Relaxed structures: Fm-3m Al(100) on Pm-3n W(100)

13 cells of Al(100) on 4 of W(100), with [05-1] along [010]; the film is strained by −0.7% and −0.7% in the plane and +0.9% along its normal. The learned potential PET-MAD placed the film on the substrate, for up to three pairs of terminations. DFT then relaxed up to 6 Å on each side of the interface, with the rest of the substrate held and the rest of the film rigid, and the same atoms of each slab alone.

The strained slab of Fm-3m Al(100) alone (Al78), relaxed in r2SCAN+rVV10:
78
Lattice="10.0741 0 0 0 10.0741 0 0 0 24" pbc="T T F"
Al 5.327 0.613 7.048
Al 9.201 1.388 7.048
Al 3.002 2.163 7.048
Al 6.876 2.938 7.048
Al 0.677 3.713 7.048
Al 4.552 4.488 7.048
Al 8.426 5.263 7.048
Al 2.227 6.038 7.048
Al 6.102 6.813 7.048
Al 9.976 7.588 7.048
Al 3.777 8.363 7.048
Al 7.651 9.137 7.048
Al 1.452 9.912 7.048
Al 3.389 0.226 9.051
Al 7.264 1.001 9.051
Al 1.064 1.776 9.051
Al 4.939 2.551 9.051
Al 8.814 3.325 9.051
Al 2.614 4.1 9.051
Al 6.489 4.875 9.051
Al 0.289 5.65 9.051
Al 4.164 6.425 9.051
Al 8.039 7.2 9.051
Al 1.839 7.975 9.051
Al 5.714 8.75 9.051
Al 9.589 9.525 9.051
Al 5.326 0.613 11.044
Al 9.201 1.388 11.044
Al 3.001 2.163 11.044
Al 6.876 2.938 11.044
Al 0.677 3.713 11.044
Al 4.551 4.488 11.044
Al 8.426 5.263 11.044
Al 2.227 6.038 11.044
Al 6.101 6.813 11.044
Al 9.976 7.588 11.044
Al 3.776 8.363 11.044
Al 7.651 9.137 11.044
Al 1.452 9.912 11.044
Al 3.389 0.226 13.014
Al 7.263 1.001 13.014
Al 1.064 1.776 13.014
Al 4.939 2.55 13.014
Al 8.813 3.325 13.014
Al 2.614 4.1 13.014
Al 6.488 4.875 13.014
Al 0.289 5.65 13.014
Al 4.164 6.425 13.014
Al 8.038 7.2 13.014
Al 1.839 7.975 13.014
Al 5.713 8.75 13.014
Al 9.588 9.525 13.014
Al 5.326 0.613 15.038
Al 9.2 1.388 15.038
Al 3.001 2.163 15.038
Al 6.876 2.938 15.038
Al 0.676 3.713 15.038
Al 4.551 4.488 15.038
Al 8.425 5.263 15.038
Al 2.226 6.038 15.038
Al 6.101 6.813 15.038
Al 9.975 7.588 15.038
Al 3.776 8.363 15.038
Al 7.651 9.137 15.038
Al 1.451 9.912 15.038
Al 3.39 0.224 17.078
Al 7.265 0.999 17.078
Al 1.065 1.774 17.078
Al 4.94 2.549 17.078
Al 8.815 3.324 17.078
Al 2.615 4.099 17.078
Al 6.49 4.874 17.078
Al 0.29 5.649 17.078
Al 4.165 6.424 17.078
Al 8.04 7.199 17.078
Al 1.84 7.973 17.078
Al 5.715 8.748 17.078
Al 9.59 9.523 17.078

The interface (Al78W80), relaxed in r2SCAN+rVV10:
158
Lattice="10.0741 0 0 0 10.0741 0 0 0 38.4" pbc="T T F"
W 5.032 2.516 7.42
W 10.069 2.516 7.42
W 5.032 7.553 7.42
W 10.069 7.553 7.42
W 0.002 0 8.383
W 5.039 0 8.383
W 0.002 5.037 8.383
W 5.039 5.037 8.383
W 2.521 1.248 8.623
W 7.558 1.248 8.623
W 2.522 3.786 8.624
W 7.559 3.786 8.624
W 2.521 6.285 8.623
W 7.558 6.285 8.623
W 2.522 8.823 8.624
W 7.559 8.823 8.624
W 0 2.517 9.8
W 5.037 2.517 9.8
W 0 7.554 9.8
W 5.037 7.554 9.8
W 1.252 0 11.049
W 6.289 0 11.049
W 1.252 5.037 11.049
W 3.79 5.035 11.05
W 6.289 5.037 11.049
W 8.827 5.035 11.05
W 3.79 10.072 11.05
W 8.827 10.072 11.05
W 2.519 2.519 11.071
W 7.556 2.519 11.071
W 2.519 7.556 11.071
W 7.556 7.556 11.071
W 0.001 2.517 12.336
W 5.038 2.517 12.336
W 0.001 7.554 12.336
W 5.038 7.554 12.336
W 0 0 13.576
W 5.037 0 13.576
W 2.519 1.259 13.576
W 7.556 1.259 13.576
W 2.519 3.778 13.576
W 7.556 3.778 13.576
W 0 5.037 13.576
W 5.037 5.037 13.576
W 2.519 6.296 13.576
W 7.556 6.296 13.576
W 2.519 8.815 13.576
W 7.556 8.815 13.576
W 0.007 2.519 14.864
W 5.031 2.522 14.851
W 0.001 7.563 14.862
W 5.032 7.558 14.864
W 1.259 0.006 16.12
W 3.772 0.006 16.113
W 6.295 0.004 16.08
W 8.818 0.003 16.093
W 2.516 2.52 16.133
W 7.557 2.522 16.067
W 1.26 5.039 16.1
W 3.769 5.041 16.11
W 6.287 5.044 16.079
W 8.809 5.043 16.068
W 2.515 7.562 16.118
W 7.551 7.563 16.08
W 5.034 2.53 17.338
W 0.003 2.515 17.376
W 0.007 7.569 17.369
W 5.021 7.558 17.377
W 7.548 1.319 18.513
W 7.56 3.816 18.482
W 7.544 6.354 18.518
W 7.546 8.834 18.525
W 5.073 0 18.61
W 9.996 0.01 18.643
W 2.497 1.246 18.635
W 2.52 3.763 18.628
W 10.032 5.04 18.578
W 5.091 5.065 18.618
W 2.511 6.277 18.592
W 2.511 8.805 18.616
Al 4.859 2.49 19.879
Al 9.976 2.516 19.982
Al 5.066 7.547 19.979
Al 9.961 7.578 19.957
Al 6.704 0.071 20.789
Al 1.186 5.008 20.816
Al 8.495 5.156 20.767
Al 3.841 9.961 20.848
Al 1.18 0.04 20.927
Al 3.897 5.082 20.921
Al 7.207 2.837 20.977
Al 2.421 7.478 21
Al 2.512 2.553 21.124
Al 7.517 7.598 21.27
Al 9.088 9.495 22.601
Al 4.839 3.055 22.7
Al 6.318 5.485 22.721
Al 0.548 2.079 22.842
Al 9.922 6.438 22.768
Al 8.587 3.833 23.048
Al 3.961 6.937 23.013
Al 5.502 9.193 22.967
Al 3.109 0.806 23.145
Al 7.139 1.381 23.101
Al 2.33 4.563 23.111
Al 1.589 8.555 23.164
Al 6.625 3.478 24.947
Al 8.19 5.808 24.929
Al 5.908 7.285 24.944
Al 1.161 0.381 25.034
Al 5.102 1.143 24.966
Al 8.95 1.868 25.032
Al 2.753 2.685 25.031
Al 0.419 4.217 24.985
Al 4.343 4.983 24.973
Al 1.967 6.544 24.994
Al 9.699 8.107 24.972
Al 3.567 8.865 25.025
Al 7.425 9.578 24.995
Al 3.146 0.733 26.994
Al 7.02 1.508 26.994
Al 0.821 2.283 26.994
Al 4.696 3.058 26.994
Al 8.57 3.833 26.994
Al 2.371 4.608 26.994
Al 6.246 5.383 26.994
Al 0.046 6.157 26.994
Al 3.921 6.932 26.994
Al 7.795 7.707 26.994
Al 1.596 8.482 26.994
Al 5.471 9.257 26.994
Al 9.345 10.032 26.994
Al 1.208 0.346 29.018
Al 5.083 1.121 29.018
Al 8.958 1.895 29.018
Al 2.758 2.67 29.018
Al 6.633 3.445 29.018
Al 0.433 4.22 29.018
Al 4.308 4.995 29.018
Al 8.183 5.77 29.018
Al 1.983 6.545 29.018
Al 5.858 7.32 29.018
Al 9.733 8.095 29.018
Al 3.533 8.87 29.018
Al 7.408 9.645 29.018
Al 3.147 0.732 31.058
Al 7.022 1.506 31.058
Al 0.823 2.281 31.058
Al 4.697 3.056 31.058
Al 8.572 3.831 31.058
Al 2.372 4.606 31.058
Al 6.247 5.381 31.058
Al 0.048 6.156 31.058
Al 3.922 6.931 31.058
Al 7.797 7.706 31.058
Al 1.597 8.481 31.058
Al 5.472 9.256 31.058
Al 9.347 10.031 31.058
